Relaxed structures from a DFT study of a Si dangling bond (backed by two O and one Si) near the interface of SiO2 on Si0.75Ge0.25(110) strained to Si

They can include metastable forms and reference structures, such as a clean host or a free molecule. Learned potentials proposed many of the starting structures, and made any amorphous part.

A reaction's end (ClGe24H6O73Si128, net moment 1 μB), relaxed in r2SCAN:
232
Lattice="10.8886 0 0 0 11.5491 0 -0.1192 0.8476 31.2664" pbc="T T T"
Si 1.493 4.065 0.537
Si 1.525 0.304 0.613
Si 7.949 2.13 0.627
Si 7.971 6.058 0.623
Si 1.469 7.88 0.611
Si 2.844 5.996 0.702
Si 2.742 9.856 0.685
Si 6.632 0.197 0.844
Si 2.912 2.193 0.77
Si 6.701 4.106 0.825
Si 6.715 8.014 0.813
Si 8.08 9.922 0.788
Si 9.503 2.172 2.448
Si 0.015 4.093 2.445
Si 9.504 6.005 2.449
Si 0.015 0.276 2.487
Ge 0.027 7.93 2.541
Si 9.544 9.899 2.605
Si 4.028 6.032 2.719
Si 3.996 9.885 2.678
Si 5.351 0.23 2.772
Si 4.058 2.169 2.781
Ge 5.411 4.11 2.794
Ge 5.404 7.978 2.772
Si 1.247 0.249 4.524
Si 8.166 2.172 4.451
Si 1.291 4.14 4.473
Si 8.209 6.027 4.477
Si 6.792 0.268 4.602
Ge 2.619 2.18 4.631
Si 6.866 4.112 4.641
Si 2.672 6.028 4.605
Si 1.304 7.925 4.586
Ge 2.652 9.881 4.618
Ge 8.193 9.883 4.587
Si 6.831 7.927 4.652
Si 9.505 6.071 6.447
Si 5.465 0.239 6.541
Si 10.859 0.228 6.49
Ge 9.475 2.152 6.461
Ge -0.013 4.134 6.476
Si 5.478 4.126 6.538
Si 4.09 6.025 6.498
Si -0.019 7.963 6.526
Si 4.089 9.88 6.543
Ge 4.084 2.19 6.574
Si 5.442 7.954 6.553
Si 9.52 9.873 6.563
Si 8.136 2.174 8.447
Ge 8.133 6.046 8.404
Ge 1.353 0.252 8.451
Si 6.801 0.25 8.467
Si 2.709 2.205 8.512
Si 1.343 4.092 8.459
Si 6.785 4.086 8.474
Ge 2.726 6.035 8.462
Si 1.346 7.98 8.451
Si 6.76 7.991 8.506
Si 2.746 9.859 8.479
Si 8.156 9.883 8.48
Si 4.022 2.188 10.444
Si 9.5 2.175 10.371
Si -0.001 4.074 10.388
Ge 5.427 4.11 10.439
Ge 9.553 6.049 10.379
Si 4.091 6.073 10.414
Si 0.029 8.005 10.405
Si 4.047 9.85 10.444
Si 9.524 9.886 10.397
Si -0.023 11.806 10.42
Ge 5.416 11.802 10.418
Si 5.442 7.975 10.46
Si 8.143 2.182 12.297
Si 1.339 4.095 12.325
Ge 2.698 6.055 12.338
Si 1.36 11.793 12.339
Si 2.694 2.177 12.375
Si 6.791 4.083 12.395
Ge 8.142 6.042 12.364
Si 1.325 8.007 12.375
Si 6.753 7.981 12.421
Si 2.724 9.888 12.393
Ge 8.172 9.887 12.369
Si 6.786 11.823 12.372
Ge 9.546 2.215 14.214
Si 4.071 2.163 14.284
Si 5.443 4.064 14.322
Si 0.026 4.151 14.264
Ge 4.113 6.057 14.326
Si 9.541 6.056 14.282
Si -0.013 7.968 14.315
Ge 0.027 11.771 14.325
Si 5.434 11.816 14.294
Si 5.442 8.023 14.388
Si 4.044 9.909 14.367
Si 9.503 9.851 14.353
Si 1.462 4.095 16.128
Si 2.78 2.163 16.234
Ge 8.247 2.193 16.236
Ge 8.106 6.051 16.185
Si 8.109 9.894 16.249
Si 6.816 11.831 16.193
Si 6.771 4.084 16.255
Si 2.73 6.032 16.255
Ge 1.291 7.961 16.338
Si 2.7 9.908 16.339
Si 1.356 11.841 16.318
Si 6.71 8.009 16.389
Si 0.198 4.179 18.048
Si 9.531 5.929 18.057
Si 5.493 11.811 18.108
Si 4.131 2.174 18.168
Si 9.692 2.302 18.163
Si 5.46 4.101 18.219
Si 4.044 5.98 18.193
Si 9.412 9.967 18.184
Si 10.66 7.969 18.26
Si 4.054 10.006 18.286
Si -0.005 11.785 18.266
Si 5.279 7.95 18.358
O 8.624 2.728 19.35
O 8.589 5.486 19.343
H 3.231 2.128 19.36
O 1.068 4.307 19.46
O 6.396 11.708 19.481
O 6.386 4.082 19.597
O 3.129 5.955 19.564
O 8.504 10.12 19.559
O 0.902 11.522 19.62
O 3.316 10.477 19.699
O 6.011 7.71 19.84
Si 7.97 4.1 19.916
Si 1.925 5.302 20.411
Si 7.389 10.883 20.44
Si 0.419 7.948 20.504
Si 1.935 10.662 20.528
O 1.48 9.136 20.826
O 1.022 6.512 20.995
O 6.653 9.739 21.331
Si 6.008 8.253 21.356
O 8.317 4.09 21.473
O 7.99 11.981 21.459
O 2.486 4.468 21.659
O 2.058 11.458 21.927
O 4.529 8.371 22.024
O 6.809 7.234 22.363
O 3.148 2.099 22.619
O 4.947 4.044 22.574
Cl 10.322 10.338 22.606
Si 3.364 3.697 22.741
Si 8.745 4.624 22.914
Si 7.671 0.905 22.965
O 6.519 2.025 22.992
O 9.087 6.22 22.961
Si 2.105 0.983 23.142
H 9.315 9.58 23.073
O 0.699 1.703 23.546
O 10.037 3.832 23.453
Si 7.946 7.223 23.523
Si 6.075 3.449 23.588
Si 4.325 8.423 23.634
O 8.986 1.451 23.694
O 8.252 8.831 23.744
O 7.392 4.37 23.789
O 7.084 11.209 23.786
Si 10.235 2.363 24.125
O 3.061 9.307 24.064
O 4.079 6.918 24.202
O 2.928 4.073 24.265
O 5.677 9.061 24.298
Si 7.104 9.781 24.476
O 2.62 11.795 24.49
H 0.238 10.042 24.556
O 5.354 3.325 25.04
O 7.724 6.787 25.074
Si 2.36 10.32 25.128
O 0.797 9.996 25.345
Si 3.898 3.827 25.551
O 10.159 2.547 25.743
Si 3.558 6.712 25.732
O 1.955 6.931 25.815
O 7.499 9.985 26.021
O 10.223 7.128 26.093
O 9.026 4.849 26.326
O 3.991 5.26 26.299
Si 8.762 6.441 26.287
O 3.292 2.692 26.505
H 6.345 12.204 26.541
O 4.306 7.851 26.584
O 3.005 10.152 26.605
Si 9.474 3.415 26.933
Si 0.75 7.055 26.881
Si 6.685 10.897 27.108
Si 4.055 9.219 27.399
O 5.389 10.076 27.536
O 8.154 2.747 27.61
O 8.102 7.029 27.634
O 1.41 1.322 27.765
O 0.979 8.328 27.835
Si 2.672 2.308 27.932
O 0.828 5.795 27.88
O 10.492 3.58 28.182
O 7.529 11.06 28.465
O 9.921 12.082 28.556
O 2.188 3.669 28.674
O 9.678 9.481 28.7
O 3.751 1.506 28.837
Si 0.792 4.483 28.796
O 7.432 4.914 28.913
O 3.731 8.722 28.911
Si 0.596 12.138 28.947
Si 7.486 3.314 28.978
Si 7.415 6.513 28.995
Si 0.355 9.2 29.023
O 5.955 2.826 29.07
O 5.892 7.066 29.087
O 1.14 10.619 29.106
Si 8.975 10.886 29.102
Si 4.814 2.07 29.914
Si 4.742 7.894 29.88
O 8.333 2.87 30.301
O 8.311 6.968 30.28
O 0.734 1.345 30.374
O 0.552 4.852 30.355
O 0.485 8.513 30.482
O 3.823 6.866 30.727
O 8.905 10.942 30.712
O 5.513 0.899 30.782
O 5.505 8.951 30.838
H 3.574 10.728 30.817
O 4.01 3.062 30.908
H 5.621 4.99 30.965

A reaction's end (ClGe24H6O73Si128, net moment 1 μB), relaxed in r2SCAN:
232
Lattice="10.8886 0 0 0 11.5491 0 -0.1192 0.8476 31.2664" pbc="T T T"
Si 1.491 4.076 0.531
Si 1.499 0.305 0.601
Si 7.934 2.136 0.627
Si 7.963 6.061 0.628
Si 1.459 7.882 0.61
Si 2.848 6.009 0.679
Si 2.727 9.862 0.676
Si 6.623 0.199 0.842
Si 2.894 2.193 0.759
Si 6.688 4.113 0.826
Si 6.706 8.02 0.814
Si 8.07 9.924 0.789
Si 9.498 2.183 2.442
Si 0.014 4.104 2.44
Si 9.499 6.014 2.45
Si 0.008 0.285 2.486
Ge 0.022 7.938 2.54
Si 9.54 9.908 2.601
Si 4.026 6.038 2.703
Si 3.988 9.891 2.668
Si 5.344 0.235 2.769
Si 4.046 2.171 2.77
Ge 5.401 4.112 2.792
Ge 5.396 7.984 2.77
Si 8.164 2.182 4.446
Si 1.245 0.259 4.519
Si 1.29 4.149 4.468
Si 8.206 6.035 4.475
Si 6.79 0.278 4.596
Ge 2.616 2.189 4.626
Si 6.862 4.12 4.635
Si 2.671 6.037 4.591
Si 1.304 7.934 4.582
Si 6.829 7.937 4.646
Ge 2.65 9.89 4.613
Ge 8.19 9.893 4.58
Si 9.506 6.082 6.442
Si 10.861 0.239 6.485
Si 5.467 0.251 6.539
Ge 9.477 2.163 6.456
Ge -0.012 4.144 6.47
Si 5.481 4.138 6.533
Si 4.092 6.036 6.485
Si -0.016 7.973 6.522
Si 5.444 7.965 6.547
Si 4.092 9.892 6.537
Ge 4.087 2.202 6.565
Si 9.522 9.883 6.552
Ge 1.36 0.265 8.444
Si 8.142 2.186 8.444
Ge 8.139 6.06 8.4
Si 1.354 7.993 8.445
Si 6.806 0.264 8.465
Si 2.716 2.219 8.505
Si 1.349 4.105 8.451
Si 6.792 4.099 8.466
Ge 2.732 6.047 8.452
Si 6.765 8.003 8.498
Si 2.753 9.873 8.475
Si 8.161 9.896 8.467
Si 4.033 2.204 10.434
Si 9.51 2.188 10.368
Si 0.008 4.088 10.38
Ge 5.439 4.125 10.431
Si 4.101 6.086 10.402
Ge 9.563 6.064 10.372
Si 0.039 8.021 10.399
Si 4.058 9.866 10.441
Si 9.535 9.902 10.376
Si -0.012 11.821 10.412
Ge 5.426 11.818 10.421
Si 5.45 7.989 10.453
Si 8.159 2.198 12.299
Si 1.35 4.109 12.315
Ge 2.71 6.069 12.326
Ge 8.183 9.905 12.34
Si 1.375 11.81 12.33
Si 2.708 2.193 12.365
Si 6.807 4.1 12.384
Ge 8.157 6.061 12.358
Si 1.343 8.024 12.365
Si 6.766 7.998 12.41
Si 2.74 9.907 12.393
Si 6.799 11.841 12.376
Ge 9.562 2.23 14.221
Si 4.089 2.182 14.272
Si 5.459 4.083 14.306
Si 0.038 4.169 14.253
Ge 4.128 6.075 14.311
Si 9.558 6.077 14.277
Si 0.006 7.989 14.302
Si 9.522 9.871 14.31
Ge 0.049 11.789 14.319
Si 5.457 11.838 14.309
Si 5.457 8.04 14.379
Si 4.067 9.931 14.367
Si 1.478 4.115 16.111
Si 2.796 2.187 16.217
Ge 8.265 2.212 16.248
Si 6.791 4.102 16.235
Si 2.751 6.05 16.243
Ge 8.125 6.07 16.183
Si 8.122 9.91 16.184
Si 6.832 11.852 16.223
Ge 1.332 7.992 16.312
Si 1.384 11.859 16.312
Si 6.727 8.028 16.377
Si 2.746 9.937 16.354
Si 0.223 4.188 18.034
Si 9.559 5.943 18.05
Si 9.412 10.007 18.107
Si 4.139 2.211 18.152
Si 9.706 2.327 18.181
Si 5.485 4.126 18.192
Si 4.072 6.004 18.175
Si 10.685 8.002 18.19
Si 0.009 11.806 18.249
Si 5.514 11.862 18.158
Si 4.097 10.037 18.32
Si 5.32 7.964 18.369
H 3.238 2.177 19.344
O 8.638 5.508 19.35
O 8.676 2.762 19.398
O 1.109 4.295 19.437
O 8.383 10.228 19.369
O 6.419 4.108 19.558
O 3.163 5.956 19.551
O 0.888 11.499 19.611
O 6.347 11.837 19.584
O 3.332 10.529 19.715
O 6.08 7.658 19.822
Si 7.991 4.137 19.931
Si 1.958 5.293 20.389
Si 0.547 7.954 20.376
Si 7.375 10.909 20.42
Si 1.939 10.677 20.53
O 1.532 9.139 20.835
O 1.037 6.514 20.929
Si 6.089 8.212 21.341
Cl 9.681 8.415 21.316
O 6.652 9.729 21.262
O 8.251 4.159 21.499
O 8.097 11.879 21.494
O 2.503 4.478 21.655
O 1.973 11.434 21.95
O 4.602 8.283 22.002
O 6.923 7.238 22.355
O 3.104 2.077 22.595
O 4.95 3.969 22.564
Si 3.359 3.669 22.733
H 10.333 10.602 22.729
Si 7.693 0.817 22.986
O 6.595 1.992 22.958
Si 8.705 4.588 22.97
O 9.127 6.146 23.101
Si 2.086 0.959 23.159
O 9.964 3.703 23.436
O 0.692 1.657 23.606
Si 6.072 3.378 23.589
Si 8.033 7.261 23.558
Si 4.391 8.362 23.609
O 9.019 1.264 23.769
O 7.359 4.32 23.847
O 8.337 8.851 23.79
O 6.998 11.163 23.773
O 3.118 9.267 23.976
Si 10.205 2.277 24.165
O 4.098 6.872 24.196
O 2.924 4.046 24.254
O 5.729 8.982 24.295
H 0.238 9.813 24.285
Si 7.151 9.737 24.475
O 2.64 11.745 24.476
O 5.317 3.217 25.022
Si 2.343 10.238 25.019
O 7.725 6.801 25.1
O 0.762 9.907 25.087
Si 3.887 3.783 25.544
Si 3.591 6.683 25.732
O 10.13 2.513 25.773
O 1.989 6.918 25.832
O 7.504 9.995 26.027
O 10.247 7.099 26.084
O 9.027 4.838 26.326
O 4.018 5.22 26.283
Si 8.774 6.436 26.288
O 3.246 2.676 26.508
O 2.872 10.027 26.535
H 6.481 0.731 26.56
O 4.345 7.829 26.577
Si 9.456 3.408 26.946
Si 0.766 7.032 26.881
Si 6.681 10.926 27.078
Si 4.032 9.227 27.329
O 5.278 10.217 27.358
O 8.129 2.752 27.619
O 8.145 7.018 27.653
O 1.372 1.305 27.775
O 0.961 8.306 27.843
Si 2.64 2.284 27.939
O 0.846 5.769 27.874
O 10.471 3.573 28.198
O 7.461 10.965 28.491
O 9.867 12.047 28.541
O 2.166 3.638 28.698
O 9.65 9.446 28.704
O 3.729 1.488 28.839
Si 0.779 4.469 28.803
O 7.397 4.92 28.922
O 3.773 8.777 28.869
Si 0.542 12.12 28.945
Si 7.459 3.321 28.982
Si 7.424 6.52 28.998
Si 0.329 9.179 29.025
O 5.931 2.822 29.066
O 5.91 7.101 29.079
O 1.1 10.606 29.104
Si 8.929 10.844 29.097
Si 4.795 2.06 29.91
Si 4.748 7.929 29.854
O 8.311 2.876 30.301
O 8.316 6.96 30.292
O 0.675 1.327 30.375
O 0.538 4.859 30.358
O 0.469 8.501 30.488
O 3.806 6.905 30.684
O 8.888 10.925 30.708
O 5.502 0.898 30.782
O 5.499 8.971 30.838
H 3.557 10.734 30.807
O 3.996 3.057 30.903
H 5.602 5.003 30.97

A reaction's end (ClGe24H6O73Si128, net moment 1 μB), relaxed in r2SCAN:
232
Lattice="10.8886 0 0 0 11.5491 0 -0.1192 0.8476 31.2664" pbc="T T T"
Si 1.507 4.07 0.538
Si 1.504 0.304 0.605
Si 7.946 2.139 0.614
Si 7.975 6.056 0.619
Si 1.465 7.879 0.633
Si 2.859 6.01 0.674
Si 2.733 9.86 0.684
Si 6.639 0.197 0.839
Si 2.911 2.184 0.756
Si 6.693 4.111 0.821
Si 6.723 8.016 0.823
Si 8.084 9.921 0.796
Si 9.503 2.18 2.439
Si 0.025 4.098 2.445
Si 9.505 6.004 2.449
Si 0.015 0.283 2.49
Ge 0.025 7.931 2.556
Si 9.55 9.904 2.608
Si 4.034 6.031 2.701
Si 3.997 9.886 2.673
Si 5.354 0.23 2.766
Si 4.053 2.164 2.772
Ge 5.409 4.105 2.792
Ge 5.405 7.977 2.774
Si 8.168 2.174 4.446
Si 1.248 0.251 4.526
Si 1.294 4.14 4.475
Si 8.209 6.025 4.476
Si 6.793 0.27 4.598
Ge 2.622 2.18 4.63
Si 6.864 4.11 4.64
Si 2.677 6.028 4.593
Si 1.309 7.925 4.593
Ge 2.654 9.882 4.616
Ge 8.193 9.885 4.588
Si 6.832 7.927 4.653
Si 9.505 6.069 6.448
Si 5.467 0.239 6.54
Si 10.86 0.227 6.491
Ge 9.476 2.152 6.459
Ge -0.012 4.133 6.477
Si 5.48 4.126 6.538
Si 4.091 6.024 6.492
Si -0.017 7.961 6.53
Si 4.091 9.88 6.542
Ge 4.086 2.19 6.573
Si 5.444 7.954 6.554
Si 9.521 9.872 6.564
Si 8.137 2.173 8.448
Ge 8.134 6.045 8.407
Si 6.803 0.249 8.467
Ge 1.354 0.251 8.453
Si 2.71 2.204 8.512
Si 1.345 4.091 8.461
Si 6.786 4.085 8.475
Ge 2.728 6.034 8.46
Si 1.347 7.979 8.454
Si 6.761 7.989 8.507
Si 2.747 9.857 8.479
Si 8.158 9.881 8.482
Si 4.023 2.186 10.444
Si 9.501 2.173 10.374
Si 0.001 4.072 10.391
Ge 5.428 4.108 10.441
Ge 9.554 6.047 10.383
Si 4.091 6.07 10.414
Si 0.03 8.003 10.409
Si 4.048 9.848 10.445
Si 9.525 9.884 10.4
Si -0.022 11.804 10.423
Ge 5.417 11.8 10.418
Si 5.442 7.972 10.461
Si 8.145 2.18 12.301
Si 1.34 4.092 12.329
Ge 2.699 6.052 12.341
Si 1.361 11.791 12.343
Si 2.696 2.175 12.376
Si 6.791 4.081 12.397
Ge 8.143 6.039 12.368
Si 1.326 8.004 12.38
Si 6.755 7.979 12.421
Si 2.725 9.885 12.394
Ge 8.173 9.885 12.374
Si 6.787 11.821 12.371
Ge 9.548 2.212 14.222
Si 4.073 2.162 14.286
Si 0.027 4.149 14.269
Si 5.446 4.062 14.326
Ge 4.113 6.055 14.333
Si 9.542 6.053 14.287
Si -0.013 7.965 14.32
Ge 0.028 11.768 14.33
Si 5.435 11.813 14.292
Si 5.444 8.02 14.387
Si 9.504 9.848 14.36
Si 4.046 9.904 14.368
Si 1.462 4.096 16.134
Si 2.777 2.163 16.231
Ge 8.252 2.188 16.247
Ge 8.116 6.048 16.197
Si 6.816 11.828 16.191
Si 6.778 4.081 16.259
Si 2.731 6.033 16.265
Ge 1.284 7.959 16.348
Si 2.699 9.9 16.338
Si 8.111 9.892 16.259
Si 1.36 11.836 16.32
Si 6.717 8.004 16.384
Si 0.206 4.179 18.062
Si 9.537 5.93 18.078
Si 5.477 11.804 18.095
Si 4.126 2.171 18.163
Si 9.701 2.301 18.177
Si 5.463 4.092 18.219
Si 4.052 5.974 18.201
Si 9.409 9.976 18.202
Si 10.661 7.977 18.285
Si 4.054 9.988 18.283
Si 0.006 11.782 18.273
Si 5.296 7.941 18.355
H 3.227 2.125 19.356
O 8.637 2.725 19.366
O 8.592 5.479 19.358
O 1.082 4.302 19.471
O 6.379 11.711 19.465
O 6.389 4.069 19.597
O 3.146 5.943 19.578
O 8.508 10.162 19.576
O 0.915 11.506 19.622
O 3.311 10.441 19.694
O 6.062 7.703 19.818
Si 7.97 4.093 19.93
Si 1.939 5.296 20.426
Si 7.364 10.903 20.445
Si 0.433 7.945 20.528
Si 1.942 10.65 20.542
O 1.493 9.127 20.877
O 1.037 6.506 21.007
Si 6.056 8.235 21.341
O 6.631 9.748 21.318
O 8.294 4.084 21.491
O 7.92 12.028 21.458
O 2.496 4.463 21.679
O 2.132 11.476 21.914
O 4.569 8.295 22.006
O 6.885 7.237 22.338
Cl 10.189 10.485 22.366
O 4.954 4.06 22.618
O 3.161 2.114 22.684
Si 3.371 3.715 22.779
Si 8.748 4.622 22.925
Si 7.646 0.9 22.99
O 9.13 6.206 22.962
Si 2.103 0.985 23.137
O 6.496 2.023 23.058
O 0.694 1.695 23.539
O 10.04 3.819 23.453
Si 8.02 7.257 23.511
H -0.085 10.172 23.486
Si 6.08 3.46 23.634
Si 4.385 8.382 23.613
O 8.97 1.448 23.706
O 7.409 4.364 23.822
O 8.32 8.83 23.759
O 7.071 11.199 23.802
O 3.107 9.273 24.01
Si 10.229 2.35 24.121
O 4.108 6.895 24.222
O 2.93 4.107 24.299
O 5.722 9.03 24.27
Si 7.166 9.748 24.447
O 2.569 11.759 24.49
O 0.72 10 24.959
Si 2.338 10.258 25.033
O 5.354 3.354 25.088
O 7.78 6.771 25.061
H 0.314 9.242 25.391
Si 3.892 3.844 25.588
O 10.168 2.533 25.745
Si 3.6 6.726 25.757
O 1.994 6.974 25.856
O 7.51 9.954 26.015
O 10.276 7.148 26.104
O 9.1 4.862 26.338
Si 8.8 6.447 26.277
O 3.986 5.273 26.352
H 6.587 0.742 26.523
O 3.266 2.701 26.524
O 4.363 7.881 26.58
O 2.832 10.029 26.556
Si 9.49 3.408 26.93
Si 0.786 7.01 26.925
Si 6.711 10.931 27.045
Si 4.044 9.276 27.33
O 5.258 10.307 27.294
O 8.15 2.77 27.596
O 8.145 7.025 27.632
O 1.39 1.294 27.779
Si 2.659 2.275 27.946
O 0.865 5.738 27.886
O 0.964 8.3 27.87
O 10.495 3.544 28.198
O 7.466 10.937 28.475
O 9.874 12.037 28.533
O 2.183 3.618 28.726
O 9.658 9.44 28.702
O 3.749 1.472 28.836
Si 0.792 4.438 28.823
O 7.389 4.927 28.895
O 3.81 8.831 28.871
Si 0.547 12.119 28.949
Si 7.47 3.328 28.962
Si 7.426 6.526 28.982
O 5.947 2.811 29.05
O 5.917 7.12 29.066
Si 0.33 9.177 29.055
O 1.103 10.602 29.114
Si 8.93 10.838 29.095
Si 4.817 2.048 29.904
Si 4.763 7.95 29.853
O 8.322 2.89 30.285
O 8.32 6.956 30.277
O 0.674 1.325 30.378
O 0.54 4.845 30.368
O 0.463 8.5 30.513
O 3.802 6.93 30.665
O 8.889 10.921 30.703
O 5.527 0.886 30.772
O 5.519 8.976 30.845
H 3.559 10.727 30.812
O 4.017 3.04 30.902
H 5.607 5.006 30.964

A reaction's end (ClGe24H6O73Si128, net moment 1 μB), relaxed in r2SCAN:
232
Lattice="10.8886 0 0 0 11.5491 0 -0.1192 0.8476 31.2664" pbc="T T T"
Si 1.506 4.074 0.537
Si 1.505 0.301 0.605
Si 7.945 2.136 0.625
Si 7.973 6.057 0.634
Si 1.469 7.878 0.625
Si 2.863 6.009 0.675
Si 2.736 9.859 0.682
Si 6.637 0.196 0.844
Si 2.905 2.186 0.76
Si 6.696 4.11 0.829
Si 6.718 8.017 0.822
Si 8.082 9.919 0.796
Si 9.509 2.181 2.443
Si 0.027 4.101 2.446
Si 0.018 0.283 2.491
Si 9.51 6.009 2.456
Ge 0.032 7.934 2.552
Si 9.553 9.905 2.606
Si 4.038 6.033 2.703
Si 3.999 9.888 2.673
Si 5.356 0.232 2.772
Si 4.055 2.166 2.773
Ge 5.411 4.106 2.797
Ge 5.407 7.98 2.777
Si 8.176 2.178 4.449
Si 1.256 0.255 4.525
Si 1.301 4.145 4.474
Si 8.216 6.03 4.48
Si 6.801 0.274 4.6
Ge 2.628 2.184 4.631
Si 6.872 4.114 4.64
Si 2.683 6.032 4.593
Si 1.316 7.929 4.59
Ge 2.662 9.887 4.618
Ge 8.201 9.889 4.585
Si 6.84 7.932 4.652
Si 9.517 6.076 6.448
Si -0.017 0.233 6.491
Si 5.479 0.246 6.544
Ge 9.487 2.157 6.46
Ge -0.001 4.139 6.476
Si 5.492 4.132 6.538
Si 4.103 6.03 6.489
Si -0.006 7.968 6.529
Si 4.103 9.887 6.542
Ge 4.098 2.196 6.571
Si 5.455 7.96 6.553
Si 9.533 9.878 6.558
Ge 1.37 0.259 8.449
Si 8.153 2.18 8.45
Ge 8.149 6.053 8.406
Si 6.817 0.257 8.47
Si 2.727 2.212 8.51
Si 1.359 4.098 8.457
Si 6.803 4.092 8.471
Ge 2.743 6.04 8.456
Si 1.365 7.987 8.451
Si 6.776 7.997 8.504
Si 2.763 9.866 8.48
Si 8.171 9.889 8.473
Si 4.043 2.197 10.44
Si 9.52 2.181 10.374
Si 0.019 4.081 10.387
Ge 5.449 4.117 10.436
Si 4.111 6.078 10.407
Ge 9.574 6.057 10.379
Si 0.049 8.013 10.404
Si 4.068 9.859 10.445
Si 9.545 9.894 10.382
Si -0.002 11.814 10.419
Ge 5.437 11.811 10.426
Si 5.46 7.982 10.459
Si 8.169 2.189 12.306
Si 1.36 4.101 12.322
Ge 2.72 6.06 12.331
Ge 8.193 9.897 12.347
Si 1.385 11.803 12.337
Si 2.718 2.185 12.371
Si 6.817 4.092 12.389
Ge 8.166 6.052 12.364
Si 1.353 8.016 12.37
Si 6.776 7.99 12.416
Si 2.751 9.899 12.398
Si 6.809 11.834 12.383
Ge 9.57 2.22 14.23
Si 4.1 2.173 14.278
Si 5.47 4.074 14.313
Si 0.047 4.159 14.261
Ge 4.139 6.066 14.316
Si 9.567 6.067 14.283
Si 0.014 7.98 14.306
Si 9.531 9.863 14.317
Ge 0.059 11.78 14.326
Si 5.467 11.829 14.316
Si 5.469 8.031 14.385
Si 4.078 9.922 14.371
Si 1.487 4.107 16.118
Si 2.805 2.178 16.222
Si 6.801 4.093 16.241
Si 2.761 6.04 16.247
Ge 8.137 6.06 16.191
Si 8.134 9.902 16.194
Si 6.838 11.841 16.234
Ge 8.273 2.201 16.258
Ge 1.34 7.982 16.313
Si 1.394 11.85 16.319
Si 6.741 8.019 16.383
Si 2.753 9.925 16.354
Si 0.234 4.182 18.045
Si 9.571 5.936 18.059
Si 9.424 10.004 18.117
Si 4.145 2.2 18.159
Si 9.717 2.32 18.19
Si 5.495 4.113 18.198
Si 4.085 5.992 18.178
Si 10.7 7.996 18.194
Si 5.51 11.844 18.166
Si 4.096 10.015 18.323
Si 0.022 11.801 18.259
Si 5.333 7.951 18.371
H 3.242 2.169 19.349
O 8.688 2.752 19.408
O 1.122 4.292 19.447
O 8.647 5.496 19.357
O 8.393 10.238 19.376
O 6.428 4.096 19.565
O 3.178 5.95 19.555
O 0.902 11.504 19.623
O 6.337 11.816 19.594
O 3.319 10.478 19.717
O 6.09 7.649 19.826
Si 8 4.126 19.94
Si 1.974 5.29 20.397
Si 0.544 7.943 20.385
Si 7.379 10.903 20.429
Si 1.938 10.668 20.546
O 1.057 6.512 20.94
O 1.49 9.146 20.875
Si 6.1 8.2 21.346
Cl 9.632 8.334 21.259
O 6.67 9.714 21.273
O 8.255 4.149 21.51
O 8.085 11.889 21.498
O 2.523 4.479 21.663
O 2.024 11.443 21.95
O 4.612 8.272 22.006
O 6.927 7.22 22.364
O 3.124 2.082 22.615
O 4.967 3.975 22.586
H 10.346 10.692 22.57
Si 3.375 3.673 22.747
Si 7.7 0.814 22.997
O 6.591 1.981 22.988
Si 8.72 4.573 22.98
O 9.139 6.132 23.113
Si 2.106 0.956 23.168
O 9.986 3.697 23.441
O 0.714 1.657 23.613
Si 6.083 3.374 23.612
Si 8.043 7.247 23.56
Si 4.404 8.352 23.613
O 9.025 1.272 23.772
O 8.355 8.833 23.791
O 7.02 11.151 23.784
O 7.38 4.304 23.867
O 3.126 9.248 23.986
Si 10.223 2.267 24.168
O 4.11 6.863 24.206
O 2.934 4.056 24.267
O 5.744 8.972 24.293
Si 7.171 9.722 24.474
O 2.676 11.754 24.488
H 0.312 9.228 24.83
O 0.744 10.083 24.892
O 5.326 3.228 25.046
Si 2.349 10.246 24.998
O 7.745 6.794 25.11
Si 3.891 3.788 25.558
Si 3.606 6.687 25.742
O 10.146 2.508 25.778
O 2 6.937 25.847
O 7.518 9.967 26.031
O 10.273 7.122 26.089
O 9.077 4.847 26.338
O 4.013 5.224 26.305
Si 8.798 6.439 26.294
O 3.246 2.678 26.518
O 2.848 9.996 26.524
H 6.549 0.733 26.551
O 4.364 7.833 26.582
Si 9.474 3.403 26.948
Si 0.784 7.011 26.909
Si 6.698 10.921 27.065
Si 4.039 9.239 27.315
O 5.264 10.259 27.306
O 8.136 2.763 27.613
O 8.174 7.017 27.662
O 1.379 1.291 27.784
Si 2.648 2.27 27.948
O 0.858 5.738 27.877
O 0.968 8.288 27.868
O 10.48 3.551 28.212
O 7.458 10.934 28.493
O 9.867 12.032 28.541
O 2.175 3.618 28.72
O 9.656 9.433 28.708
O 3.741 1.474 28.842
Si 0.787 4.445 28.819
O 7.395 4.924 28.919
O 3.802 8.803 28.863
Si 7.464 3.325 28.979
Si 7.438 6.522 29.001
Si 0.332 9.169 29.044
Si 0.541 12.111 28.951
O 5.939 2.817 29.063
O 5.929 7.116 29.077
O 1.101 10.596 29.113
Si 8.928 10.829 29.099
Si 4.807 2.051 29.911
Si 4.764 7.942 29.851
O 8.318 2.881 30.298
O 8.329 6.954 30.298
O 0.672 1.318 30.381
O 0.544 4.853 30.367
O 0.469 8.496 30.507
O 3.811 6.919 30.671
O 8.892 10.915 30.709
O 5.519 0.891 30.782
O 5.512 8.974 30.846
H 3.563 10.729 30.811
O 4.009 3.046 30.906
H 5.61 5.005 30.974
